Relaxed structures from a DFT study of atomic Cl adsorbed on GaN(0001), with OH on three in four of the top Ga atoms and H2O on the rest

They can include metastable forms and reference structures, such as a clean host or a free molecule. Learned potentials proposed many of the starting structures, and made any amorphous part.

A slab (ClGa48H24N48O12, net moment 1 μB), relaxed in r2SCAN+rVV10 with the first 57 atoms held:
133
Lattice="11.0056 0 0 -5.5028 9.5311 0 0 0 29" pbc="T T F"
H 1.828 0.011 5
H -0.904 1.588 5.001
H 1.827 3.166 5.001
H 7.331 3.188 5
H 4.599 4.765 5.001
H 7.33 6.343 5
H 1.828 6.365 5.001
H -0.904 7.942 5.001
H 1.827 9.52 5.001
N 7.339 0.003 6.021
N 4.586 1.588 5.954
N 10.085 1.588 6.021
N 1.836 3.18 6.021
N 7.339 3.174 6.02
N -0.917 4.766 5.954
N 4.582 4.765 6.021
N -3.667 6.357 6.02
N 1.836 6.351 6.021
N -0.921 7.942 6.021
N 4.586 7.942 5.954
N -3.667 9.528 6.02
Ga 3.708 0.068 6.604
Ga 0.917 1.588 6.64
Ga 6.341 1.589 6.604
Ga 3.708 3.109 6.604
Ga -1.795 3.245 6.604
Ga 0.839 4.766 6.604
Ga 6.42 4.765 6.64
Ga -1.795 6.286 6.604
Ga 3.708 6.422 6.604
Ga 0.917 7.942 6.64
Ga 6.342 7.943 6.604
Ga 3.708 9.463 6.603
N 3.668 0 8.56
N 9.171 0 8.56
N 0.917 1.589 8.56
N 6.42 1.589 8.56
N -1.834 3.177 8.56
N 3.668 3.177 8.56
N 0.917 4.766 8.56
N 6.42 4.766 8.56
N -1.834 6.354 8.56
N 3.668 6.354 8.56
N -4.586 7.943 8.56
N 0.917 7.943 8.56
Ga 1.834 0 9.198
Ga 7.337 0 9.198
Ga -0.917 1.589 9.198
Ga 4.586 1.589 9.198
Ga 1.834 3.177 9.198
Ga 7.337 3.177 9.198
Ga -0.917 4.766 9.198
Ga 4.586 4.766 9.198
Ga -3.668 6.354 9.198
Ga 1.834 6.354 9.198
Ga -0.917 7.943 9.198
Ga 4.586 7.943 9.198
N -0.911 1.601 11.131
N 1.834 3.174 11.142
N 7.334 3.163 11.141
N -0.915 4.769 11.138
N 4.584 4.771 11.138
N 7.335 6.341 11.128
N 1.826 6.36 11.147
N 4.588 7.953 11.133
N -3.663 9.527 11.135
N 4.589 1.591 11.155
N -0.912 7.945 11.152
N 1.825 9.526 11.152
Ga 3.668 0.002 11.8
Ga 9.173 0.019 11.768
Ga 0.919 1.578 11.783
Ga 6.419 1.582 11.825
Ga -1.835 3.186 11.79
Ga 3.67 3.181 11.783
Ga 0.914 4.764 11.791
Ga 6.424 4.752 11.779
Ga -1.841 6.35 11.783
Ga 3.666 6.368 11.767
Ga -4.577 7.933 11.77
Ga 0.916 7.942 11.826
N 9.191 0.035 13.695
N 0.932 1.569 13.714
N -1.837 3.195 13.723
N 3.667 3.201 13.741
N 6.415 4.735 13.706
N 0.917 4.756 13.741
N -1.857 6.343 13.718
N 3.674 6.388 13.708
N -4.573 7.92 13.702
N 3.666 0.003 13.752
N 6.416 1.568 13.795
N 0.915 7.931 13.802
Ga 1.826 3.164 14.309
Ga 4.596 4.791 14.29
Ga -0.943 7.931 14.35
Ga 4.605 7.977 14.272
Ga -0.902 1.62 14.369
Ga 4.571 1.596 14.401
Ga 7.349 3.169 14.405
Ga -0.927 4.768 14.388
Ga 1.853 6.332 14.404
Ga 7.319 6.333 14.379
Ga -3.675 9.511 14.39
Ga 1.88 9.523 14.415
O 4.266 1.84 16.201
O -0.622 1.87 16.162
O 1.921 2.889 16.224
O 7.562 3.316 16.219
O -0.805 5.12 16.191
O 4.622 5.081 16.195
O 2.23 6.127 16.188
O 6.962 6.212 16.192
O -1.37 7.793 16.169
O 4.676 8.234 16.182
O -3.956 9.389 16.206
O 2.389 9.47 16.179
H 2.8 2.388 16.404
H 3.761 5.55 16.429
H 5.454 5.643 16.376
H 5.533 8.741 16.386
H 3.842 8.767 16.402
H 1.136 2.353 16.5
H 7.409 5.414 16.521
H -1.201 6.87 16.476
H 9.541 1.963 16.627
H -3.322 8.765 16.59
H 6.827 2.93 16.711
H -1.098 4.376 16.729
H 1.482 5.771 16.686
H 4.509 1.097 16.782
H 1.689 9.21 16.803
Cl -0.187 8.864 17.873

A slab (ClGa48H24N48O12, net moment 1 μB), relaxed in r2SCAN+rVV10 with the first 57 atoms held:
133
Lattice="11.0056 0 0 -5.5028 9.5311 0 0 0 29" pbc="T T F"
H 1.828 0.011 5
H -0.904 1.588 5.001
H 1.827 3.166 5.001
H 7.331 3.188 5
H 4.599 4.765 5.001
H 7.33 6.343 5
H 1.828 6.365 5.001
H -0.904 7.942 5.001
H 1.827 9.52 5.001
N 7.339 0.003 6.021
N 4.586 1.588 5.954
N 10.085 1.588 6.021
N 1.836 3.18 6.021
N 7.339 3.174 6.02
N -0.917 4.766 5.954
N 4.582 4.765 6.021
N -3.667 6.357 6.02
N 1.836 6.351 6.021
N -0.921 7.942 6.021
N 4.586 7.942 5.954
N -3.667 9.528 6.02
Ga 3.708 0.068 6.604
Ga 0.917 1.588 6.64
Ga 6.341 1.589 6.604
Ga 3.708 3.109 6.604
Ga -1.795 3.245 6.604
Ga 0.839 4.766 6.604
Ga 6.42 4.765 6.64
Ga -1.795 6.286 6.604
Ga 3.708 6.422 6.604
Ga 0.917 7.942 6.64
Ga 6.342 7.943 6.604
Ga 3.708 9.463 6.603
N 3.668 0 8.56
N 9.171 0 8.56
N 0.917 1.589 8.56
N 6.42 1.589 8.56
N -1.834 3.177 8.56
N 3.668 3.177 8.56
N 0.917 4.766 8.56
N 6.42 4.766 8.56
N -1.834 6.354 8.56
N 3.668 6.354 8.56
N -4.586 7.943 8.56
N 0.917 7.943 8.56
Ga 1.834 0 9.198
Ga 7.337 0 9.198
Ga -0.917 1.589 9.198
Ga 4.586 1.589 9.198
Ga 1.834 3.177 9.198
Ga 7.337 3.177 9.198
Ga -0.917 4.766 9.198
Ga 4.586 4.766 9.198
Ga -3.668 6.354 9.198
Ga 1.834 6.354 9.198
Ga -0.917 7.943 9.198
Ga 4.586 7.943 9.198
N -0.912 1.589 11.134
N 4.597 1.592 11.147
N 1.831 3.177 11.141
N 7.342 3.161 11.14
N -0.913 4.774 11.137
N 4.587 4.765 11.132
N 7.325 6.35 11.133
N 1.836 6.362 11.141
N -0.912 7.934 11.137
N 4.577 7.957 11.134
N -3.668 9.521 11.137
N 1.823 9.522 11.151
Ga 9.16 0.01 11.809
Ga 0.92 1.579 11.783
Ga 6.429 1.577 11.84
Ga -1.824 3.184 11.783
Ga 3.668 3.177 11.782
Ga 0.922 4.78 11.805
Ga 6.426 4.75 11.776
Ga -1.847 6.354 11.792
Ga 3.673 6.367 11.791
Ga 0.914 7.936 11.84
Ga 6.401 7.936 11.805
Ga -1.824 9.527 11.779
N 3.688 0.001 13.702
N 9.164 0.055 13.733
N 0.938 1.574 13.716
N -1.81 3.198 13.713
N 3.663 3.186 13.733
N 6.431 4.725 13.699
N 0.93 4.783 13.736
N -1.88 6.346 13.724
N 3.719 6.356 13.704
N 6.385 7.938 13.732
N 6.434 1.573 13.797
N 0.882 7.915 13.773
Ga -0.9 1.619 14.344
Ga 1.826 3.192 14.334
Ga 4.609 4.766 14.284
Ga 4.585 1.587 14.394
Ga 7.376 3.172 14.401
Ga -0.904 4.789 14.384
Ga 7.292 6.352 14.393
Ga -0.95 7.927 14.391
Ga -3.639 9.513 14.35
Ga 1.92 6.383 14.546
Ga 4.52 7.994 14.496
Ga 1.86 9.454 14.573
O 2.784 7.932 15.581
O -0.684 1.592 16.189
O 4.165 1.814 16.171
O 1.847 2.758 16.221
O 7.693 3.525 16.187
O -0.727 4.933 16.197
O 4.599 4.952 16.196
O 2.158 5.539 16.203
O 6.94 6.205 16.191
O -1.17 8.008 16.2
O -3.56 9.342 16.183
O 5.169 8.445 16.315
H 1.068 2.196 16.444
H 2.745 2.254 16.381
H 3.636 5.232 16.442
H 5.333 5.585 16.443
H -4.81 8.648 16.387
H -2.752 8.828 16.412
H 1.411 5.025 16.539
H 7.296 5.336 16.461
H 2.727 7.876 16.541
H 4.798 9.338 16.517
H 9.61 2.082 16.622
H -1.483 4.506 16.623
H -1.079 7.125 16.587
Cl 6.965 0.611 16.738
H 4.545 1.135 16.742
H 7.226 2.89 16.746
